Relaxed structures from a DFT study of Ru divacancy in Ru (P63/mmc)

They can include metastable forms and reference structures, such as a clean host or a free molecule. Learned potentials proposed many of the starting structures, and made any amorphous part.

A periodic cell (Ru94), relaxed in r2SCAN:
94
Lattice="5.4085 -9.3677 0 -10.8169 0 0 0 0 -12.7859" pbc="T T T"
Ru -5.411 -7.792 -11.722
Ru -2.702 -7.792 -11.722
Ru -0.003 -7.804 -11.722
Ru 2.708 -7.804 -11.722
Ru -6.75 -5.473 -11.722
Ru -4.056 -5.464 -11.721
Ru -1.363 -5.473 -11.722
Ru 1.352 -5.464 -11.722
Ru -8.107 -3.125 -11.722
Ru -5.395 -3.127 -11.722
Ru -2.717 -3.127 -11.722
Ru -0.006 -3.125 -11.722
Ru -9.465 -0.774 -11.722
Ru -6.76 -0.78 -11.722
Ru -4.056 -0.784 -11.722
Ru -1.352 -0.78 -11.722
Ru -4.056 -8.576 -9.58
Ru -1.351 -8.589 -9.587
Ru 1.352 -8.587 -9.596
Ru 4.056 -8.589 -9.587
Ru -5.375 -6.225 -9.573
Ru -2.738 -6.225 -9.573
Ru 0.002 -6.244 -9.587
Ru 2.702 -6.244 -9.587
Ru -6.751 -3.908 -9.58
Ru -4.056 -3.942 -9.573
Ru -1.361 -3.908 -9.58
Ru 1.352 -3.903 -9.595
Ru -8.113 -1.561 -9.595
Ru -5.41 -1.559 -9.587
Ru -2.703 -1.559 -9.587
Ru 0 -1.561 -9.595
Ru 0.005 -7.809 -7.461
Ru 2.699 -7.809 -7.461
Ru 1.352 -5.463 -7.46
Ru -8.109 -3.124 -7.459
Ru -0.003 -3.124 -7.459
Ru -9.465 -0.776 -7.459
Ru -6.761 -0.781 -7.46
Ru -4.056 -0.774 -7.461
Ru -1.351 -0.781 -7.46
Ru -5.404 -7.794 -7.446
Ru -2.708 -7.794 -7.446
Ru -6.748 -5.467 -7.446
Ru -1.365 -5.467 -7.446
Ru -5.4 -3.132 -7.446
Ru -2.713 -3.132 -7.446
Ru -4.056 -8.584 -5.329
Ru -1.34 -8.594 -5.329
Ru 1.352 -8.587 -5.329
Ru 4.045 -8.594 -5.329
Ru 0.012 -6.251 -5.329
Ru 2.693 -6.251 -5.329
Ru -5.306 -6.186 -5.329
Ru -2.807 -6.185 -5.329
Ru -4.056 -4.021 -5.329
Ru -6.758 -3.904 -5.329
Ru -1.354 -3.904 -5.329
Ru 1.352 -3.9 -5.329
Ru -8.115 -1.562 -5.329
Ru 0.002 -1.562 -5.329
Ru -5.409 -1.548 -5.329
Ru -2.704 -1.548 -5.329
Ru -5.404 -7.794 -3.211
Ru -2.708 -7.794 -3.211
Ru 0.005 -7.809 -3.196
Ru 2.699 -7.809 -3.196
Ru -6.748 -5.467 -3.211
Ru -1.365 -5.466 -3.211
Ru 1.352 -5.463 -3.197
Ru -8.109 -3.124 -3.199
Ru -5.4 -3.132 -3.211
Ru -2.713 -3.132 -3.211
Ru -0.003 -3.124 -3.199
Ru -9.465 -0.776 -3.199
Ru -6.761 -0.781 -3.197
Ru -4.056 -0.774 -3.196
Ru -1.351 -0.781 -3.197
Ru -4.056 -8.576 -1.077
Ru -1.351 -8.589 -1.07
Ru 1.352 -8.587 -1.061
Ru 4.056 -8.589 -1.07
Ru -5.375 -6.225 -1.084
Ru -2.738 -6.225 -1.084
Ru 0.002 -6.244 -1.07
Ru 2.702 -6.244 -1.07
Ru -6.751 -3.908 -1.077
Ru -4.056 -3.942 -1.084
Ru -1.361 -3.908 -1.077
Ru 1.352 -3.903 -1.062
Ru -8.113 -1.561 -1.062
Ru -5.41 -1.559 -1.07
Ru -2.703 -1.559 -1.07
Ru 0 -1.561 -1.062

A periodic cell (Ru94), relaxed in r2SCAN:
94
Lattice="5.4085 -9.3677 0 -10.8169 0 0 0 0 -12.7859" pbc="T T T"
Ru -5.405 -7.799 -11.72
Ru -2.704 -7.8 -11.713
Ru -0.007 -7.801 -11.718
Ru 2.704 -7.803 -11.721
Ru -6.756 -5.468 -11.713
Ru -4.057 -5.463 -11.716
Ru -1.356 -5.467 -11.713
Ru 1.348 -5.465 -11.721
Ru -8.111 -3.123 -11.72
Ru -5.402 -3.124 -11.713
Ru -2.708 -3.128 -11.72
Ru -0.006 -3.126 -11.717
Ru -9.464 -0.773 -11.717
Ru -6.761 -0.776 -11.721
Ru -4.058 -0.781 -11.721
Ru -1.353 -0.78 -11.727
Ru -4.054 -8.572 -9.559
Ru -1.36 -8.581 -9.568
Ru 1.348 -8.584 -9.593
Ru 4.055 -8.589 -9.591
Ru -5.382 -6.221 -9.578
Ru -2.74 -6.224 -9.586
Ru -0.009 -6.24 -9.568
Ru 2.696 -6.245 -9.592
Ru -6.758 -3.904 -9.581
Ru -4.063 -3.937 -9.578
Ru -1.363 -3.912 -9.559
Ru 1.349 -3.902 -9.592
Ru -8.115 -1.558 -9.592
Ru -5.412 -1.553 -9.592
Ru -2.702 -1.558 -9.591
Ru -0.005 -1.558 -9.598
Ru 2.7 -7.81 -7.464
Ru -6.756 -5.462 -7.463
Ru 1.349 -5.46 -7.455
Ru -8.115 -3.12 -7.467
Ru -5.408 -3.127 -7.463
Ru 0.008 -3.112 -7.46
Ru -9.469 -0.791 -7.46
Ru -6.765 -0.779 -7.455
Ru -4.054 -0.774 -7.464
Ru -1.352 -0.78 -7.463
Ru -5.408 -7.789 -7.443
Ru 0.007 -7.81 -7.444
Ru -2.704 -7.746 -7.441
Ru -1.404 -5.494 -7.441
Ru -2.718 -3.131 -7.443
Ru -4.042 -8.578 -5.346
Ru -1.352 -8.582 -5.326
Ru 1.355 -8.588 -5.322
Ru 4.049 -8.596 -5.328
Ru -5.357 -6.214 -5.347
Ru -0.004 -6.247 -5.326
Ru 2.708 -6.248 -5.333
Ru -4.056 -3.963 -5.347
Ru -6.767 -3.898 -5.344
Ru -1.352 -3.919 -5.346
Ru 1.357 -3.898 -5.324
Ru -8.114 -1.567 -5.324
Ru -5.404 -1.562 -5.333
Ru 0.001 -1.561 -5.325
Ru -2.7 -1.549 -5.328
Ru -5.397 -7.796 -3.23
Ru -2.697 -7.772 -3.211
Ru -0.002 -7.804 -3.207
Ru 2.708 -7.806 -3.196
Ru -6.751 -5.468 -3.221
Ru -4.021 -5.485 -3.202
Ru -1.378 -5.487 -3.211
Ru 1.361 -5.463 -3.197
Ru -8.108 -3.124 -3.196
Ru -5.4 -3.128 -3.221
Ru -2.706 -3.137 -3.23
Ru 0.002 -3.119 -3.197
Ru -9.466 -0.783 -3.197
Ru -6.757 -0.788 -3.197
Ru -4.054 -0.783 -3.196
Ru -1.347 -0.783 -3.191
Ru -4.052 -8.58 -1.068
Ru -1.358 -8.584 -1.076
Ru 1.351 -8.585 -1.069
Ru 4.062 -8.582 -1.072
Ru -5.404 -6.242 -1.075
Ru -2.703 -6.245 -1.072
Ru -0.005 -6.241 -1.076
Ru 2.709 -6.243 -1.067
Ru -6.753 -3.907 -1.07
Ru -4.056 -3.908 -1.075
Ru -1.355 -3.909 -1.068
Ru 1.352 -3.905 -1.067
Ru -8.111 -1.56 -1.067
Ru -5.407 -1.565 -1.067
Ru -2.705 -1.568 -1.072
Ru 0.001 -1.561 -1.062

A periodic cell (Ru94), relaxed in r2SCAN:
94
Lattice="5.4085 -9.3677 0 -10.8169 0 0 0 0 -12.7859" pbc="T T T"
Ru -5.407 -7.796 -11.712
Ru -2.702 -7.802 -11.713
Ru 0.001 -7.807 -11.721
Ru 2.707 -7.808 -11.724
Ru -6.755 -5.462 -11.7
Ru -4.056 -5.457 -11.705
Ru -1.359 -5.47 -11.71
Ru 1.353 -5.462 -11.724
Ru -8.103 -3.128 -11.712
Ru -5.401 -3.127 -11.705
Ru -2.716 -3.13 -11.691
Ru -0.003 -3.126 -11.722
Ru -9.463 -0.78 -11.717
Ru -6.755 -0.782 -11.713
Ru -4.064 -0.785 -11.71
Ru -1.356 -0.783 -11.722
Ru -4.056 -8.585 -9.584
Ru -1.345 -8.584 -9.594
Ru 1.356 -8.583 -9.593
Ru 4.056 -8.588 -9.593
Ru 2.695 -6.251 -9.594
Ru -5.378 -6.22 -9.566
Ru -2.734 -6.239 -9.572
Ru 0.006 -6.245 -9.593
Ru -6.723 -3.89 -9.566
Ru -4.082 -3.919 -9.563
Ru -1.35 -3.912 -9.578
Ru 1.351 -3.904 -9.593
Ru -8.11 -1.563 -9.584
Ru -5.417 -1.592 -9.572
Ru -2.71 -1.556 -9.578
Ru -0.002 -1.563 -9.597
Ru -5.395 -7.799 -7.46
Ru -2.695 -7.826 -7.46
Ru 0.006 -7.803 -7.46
Ru 2.705 -7.803 -7.46
Ru -6.744 -5.455 -7.46
Ru -1.358 -5.475 -7.46
Ru 1.356 -5.466 -7.46
Ru -8.099 -3.116 -7.46
Ru -2.702 -3.122 -7.46
Ru 0.002 -3.128 -7.46
Ru -9.466 -0.782 -7.46
Ru -6.772 -0.763 -7.46
Ru -4.068 -0.781 -7.46
Ru -1.355 -0.777 -7.46
Ru -5.378 -6.22 -5.353
Ru -6.723 -3.89 -5.354
Ru -4.083 -3.919 -5.357
Ru -4.056 -8.585 -5.336
Ru -1.345 -8.584 -5.326
Ru 1.356 -8.583 -5.326
Ru 4.056 -8.588 -5.326
Ru 2.695 -6.251 -5.326
Ru -2.734 -6.239 -5.347
Ru 0.006 -6.245 -5.326
Ru -1.349 -3.912 -5.341
Ru 1.351 -3.904 -5.326
Ru -8.11 -1.563 -5.336
Ru -5.417 -1.592 -5.347
Ru -2.71 -1.556 -5.341
Ru -0.002 -1.563 -5.322
Ru -5.408 -7.796 -3.208
Ru -2.702 -7.802 -3.206
Ru 0.001 -7.807 -3.199
Ru 2.707 -7.808 -3.196
Ru -6.755 -5.462 -3.22
Ru -4.056 -5.457 -3.215
Ru -1.359 -5.47 -3.21
Ru 1.353 -5.462 -3.196
Ru -8.103 -3.128 -3.208
Ru -5.401 -3.127 -3.215
Ru -2.716 -3.13 -3.228
Ru -0.003 -3.126 -3.198
Ru -9.463 -0.78 -3.202
Ru -6.755 -0.782 -3.206
Ru -4.064 -0.785 -3.21
Ru -1.356 -0.783 -3.198
Ru -4.055 -8.584 -1.067
Ru -1.354 -8.589 -1.067
Ru 1.353 -8.591 -1.067
Ru 4.059 -8.586 -1.067
Ru -5.408 -6.238 -1.067
Ru -2.708 -6.244 -1.067
Ru -0.003 -6.244 -1.067
Ru 2.709 -6.243 -1.067
Ru -6.753 -3.908 -1.067
Ru -4.056 -3.903 -1.067
Ru -1.359 -3.906 -1.067
Ru 1.355 -3.902 -1.067
Ru -8.109 -1.562 -1.067
Ru -5.409 -1.566 -1.067
Ru -2.709 -1.567 -1.067
Ru -0.001 -1.563 -1.067

A periodic cell (Ru94), relaxed in r2SCAN:
94
Lattice="5.4085 -9.3677 0 -10.8169 0 0 0 0 -12.7859" pbc="T T T"
Ru -5.41 -7.801 -11.709
Ru -2.703 -7.8 -11.713
Ru -0.002 -7.801 -11.718
Ru 2.704 -7.806 -11.721
Ru -6.757 -5.468 -11.709
Ru -4.057 -5.465 -11.717
Ru -1.359 -5.463 -11.7
Ru 1.353 -5.457 -11.712
Ru -8.116 -3.129 -11.708
Ru -5.402 -3.124 -11.713
Ru -2.707 -3.128 -11.7
Ru -0.001 -3.123 -11.719
Ru -9.472 -0.779 -11.708
Ru -6.764 -0.782 -11.721
Ru -4.053 -0.784 -11.718
Ru -1.345 -0.783 -11.712
Ru -4.055 -8.574 -9.575
Ru -1.349 -8.59 -9.592
Ru 1.35 -8.588 -9.598
Ru 4.051 -8.586 -9.586
Ru -5.378 -6.228 -9.578
Ru -2.74 -6.231 -9.581
Ru 0.004 -6.237 -9.575
Ru 2.702 -6.249 -9.586
Ru -6.749 -3.908 -9.575
Ru -4.062 -3.941 -9.581
Ru -1.326 -3.887 -9.577
Ru 1.321 -3.884 -9.577
Ru -8.118 -1.564 -9.578
Ru -5.41 -1.556 -9.591
Ru -2.696 -1.561 -9.575
Ru 0.001 -1.597 -9.576
Ru -5.407 -7.791 -7.459
Ru -2.707 -7.795 -7.459
Ru 0.002 -7.811 -7.459
Ru 2.696 -7.811 -7.459
Ru -6.747 -5.471 -7.459
Ru 1.352 -5.458 -7.459
Ru -1.368 -5.432 -7.459
Ru -2.684 -3.152 -7.459
Ru -8.126 -3.125 -7.459
Ru -5.4 -3.131 -7.459
Ru -9.474 -0.79 -7.459
Ru -6.761 -0.781 -7.459
Ru -4.06 -0.776 -7.459
Ru -1.348 -0.783 -7.459
Ru -4.055 -8.574 -5.343
Ru -1.349 -8.59 -5.326
Ru 1.35 -8.588 -5.32
Ru 4.051 -8.586 -5.332
Ru -5.378 -6.227 -5.34
Ru -2.74 -6.231 -5.337
Ru 0.004 -6.237 -5.343
Ru 2.702 -6.25 -5.332
Ru -6.75 -3.908 -5.343
Ru -4.063 -3.941 -5.337
Ru -1.326 -3.888 -5.34
Ru 1.321 -3.884 -5.341
Ru -8.118 -1.564 -5.34
Ru -5.409 -1.557 -5.326
Ru -2.696 -1.561 -5.343
Ru 0.001 -1.597 -5.341
Ru -5.41 -7.801 -3.209
Ru -2.703 -7.8 -3.205
Ru -0.002 -7.801 -3.2
Ru 2.704 -7.806 -3.197
Ru -6.757 -5.468 -3.209
Ru -4.057 -5.465 -3.201
Ru -1.359 -5.463 -3.218
Ru 1.353 -5.457 -3.206
Ru -8.115 -3.129 -3.21
Ru -5.403 -3.124 -3.206
Ru -2.707 -3.128 -3.218
Ru -0.001 -3.123 -3.199
Ru -9.472 -0.779 -3.21
Ru -6.764 -0.782 -3.197
Ru -4.053 -0.784 -3.2
Ru -1.345 -0.783 -3.206
Ru -4.057 -8.585 -1.066
Ru -1.356 -8.586 -1.066
Ru 1.351 -8.587 -1.066
Ru 4.058 -8.588 -1.066
Ru -5.409 -6.245 -1.066
Ru -2.702 -6.243 -1.066
Ru -0.001 -6.238 -1.066
Ru 2.704 -6.242 -1.066
Ru -6.759 -3.905 -1.066
Ru -4.054 -3.902 -1.066
Ru -1.357 -3.905 -1.066
Ru 1.352 -3.905 -1.066
Ru -8.116 -1.563 -1.066
Ru -5.409 -1.565 -1.066
Ru -2.699 -1.565 -1.066
Ru -0.002 -1.56 -1.066

A periodic cell (Ru94), relaxed in r2SCAN:
94
Lattice="5.4085 -9.3677 0 -10.8169 0 0 0 0 -12.7859" pbc="T T T"
Ru -5.408 -7.799 -11.711
Ru -2.699 -7.801 -11.712
Ru 0.001 -7.811 -11.721
Ru 2.705 -7.806 -11.721
Ru -6.754 -5.465 -11.713
Ru -4.054 -5.461 -11.718
Ru -1.356 -5.47 -11.713
Ru 1.354 -5.464 -11.724
Ru -8.102 -3.121 -11.719
Ru -5.399 -3.126 -11.707
Ru -2.713 -3.123 -11.714
Ru -0.001 -3.124 -11.72
Ru -9.46 -0.779 -11.72
Ru -6.758 -0.782 -11.724
Ru -4.055 -0.783 -11.722
Ru -1.352 -0.782 -11.724
Ru -4.052 -8.582 -9.576
Ru -1.347 -8.596 -9.579
Ru 1.355 -8.593 -9.586
Ru 4.055 -8.59 -9.589
Ru 0.006 -6.251 -9.588
Ru -5.378 -6.225 -9.579
Ru -2.731 -6.228 -9.58
Ru 2.701 -6.246 -9.592
Ru -6.743 -3.904 -9.56
Ru -4.063 -3.937 -9.563
Ru -1.357 -3.905 -9.578
Ru 1.358 -3.9 -9.592
Ru -8.104 -1.557 -9.584
Ru -5.407 -1.56 -9.583
Ru -2.705 -1.551 -9.58
Ru 0.003 -1.562 -9.598
Ru -5.4 -7.794 -7.466
Ru -2.708 -7.798 -7.46
Ru 2.704 -7.807 -7.459
Ru -6.754 -5.475 -7.457
Ru -1.362 -5.467 -7.464
Ru 1.352 -5.464 -7.464
Ru -2.7 -3.117 -7.455
Ru 0.005 -3.122 -7.464
Ru -9.465 -0.78 -7.459
Ru -4.08 -0.789 -7.453
Ru -1.342 -0.774 -7.46
Ru 0.009 -7.816 -7.446
Ru -8.106 -3.118 -7.445
Ru -5.392 -3.091 -7.414
Ru -6.73 -0.796 -7.448
Ru -4.07 -3.934 -5.376
Ru -4.062 -8.577 -5.344
Ru -1.346 -8.595 -5.33
Ru 1.347 -8.599 -5.324
Ru 4.06 -8.586 -5.331
Ru 2.697 -6.251 -5.329
Ru -5.382 -6.236 -5.337
Ru -2.732 -6.229 -5.342
Ru 0.003 -6.246 -5.33
Ru -6.762 -3.909 -5.335
Ru -1.356 -3.907 -5.344
Ru 1.35 -3.903 -5.326
Ru -8.1 -1.559 -5.326
Ru -2.708 -1.551 -5.333
Ru 0.002 -1.562 -5.326
Ru -5.409 -7.8 -3.203
Ru -2.707 -7.797 -3.21
Ru -0.001 -7.811 -3.213
Ru 2.709 -7.803 -3.2
Ru -6.757 -5.475 -3.21
Ru -4.055 -5.465 -3.207
Ru -1.358 -5.468 -3.206
Ru 1.352 -5.464 -3.192
Ru -8.105 -3.121 -3.212
Ru -5.399 -3.089 -3.226
Ru -2.719 -3.122 -3.229
Ru -0.003 -3.125 -3.197
Ru -9.468 -0.774 -3.202
Ru -6.731 -0.797 -3.21
Ru -4.084 -0.8 -3.211
Ru -1.346 -0.78 -3.197
Ru -4.054 -8.582 -1.069
Ru -1.355 -8.593 -1.078
Ru 1.354 -8.595 -1.078
Ru 4.059 -8.587 -1.069
Ru -5.407 -6.242 -1.067
Ru -2.704 -6.244 -1.066
Ru -0.002 -6.247 -1.069
Ru 2.707 -6.243 -1.065
Ru -6.749 -3.902 -1.076
Ru -4.063 -3.9 -1.082
Ru -1.36 -3.904 -1.07
Ru 1.356 -3.901 -1.069
Ru -8.106 -1.556 -1.077
Ru -5.408 -1.565 -1.072
Ru -2.708 -1.56 -1.076
Ru 0.001 -1.562 -1.065
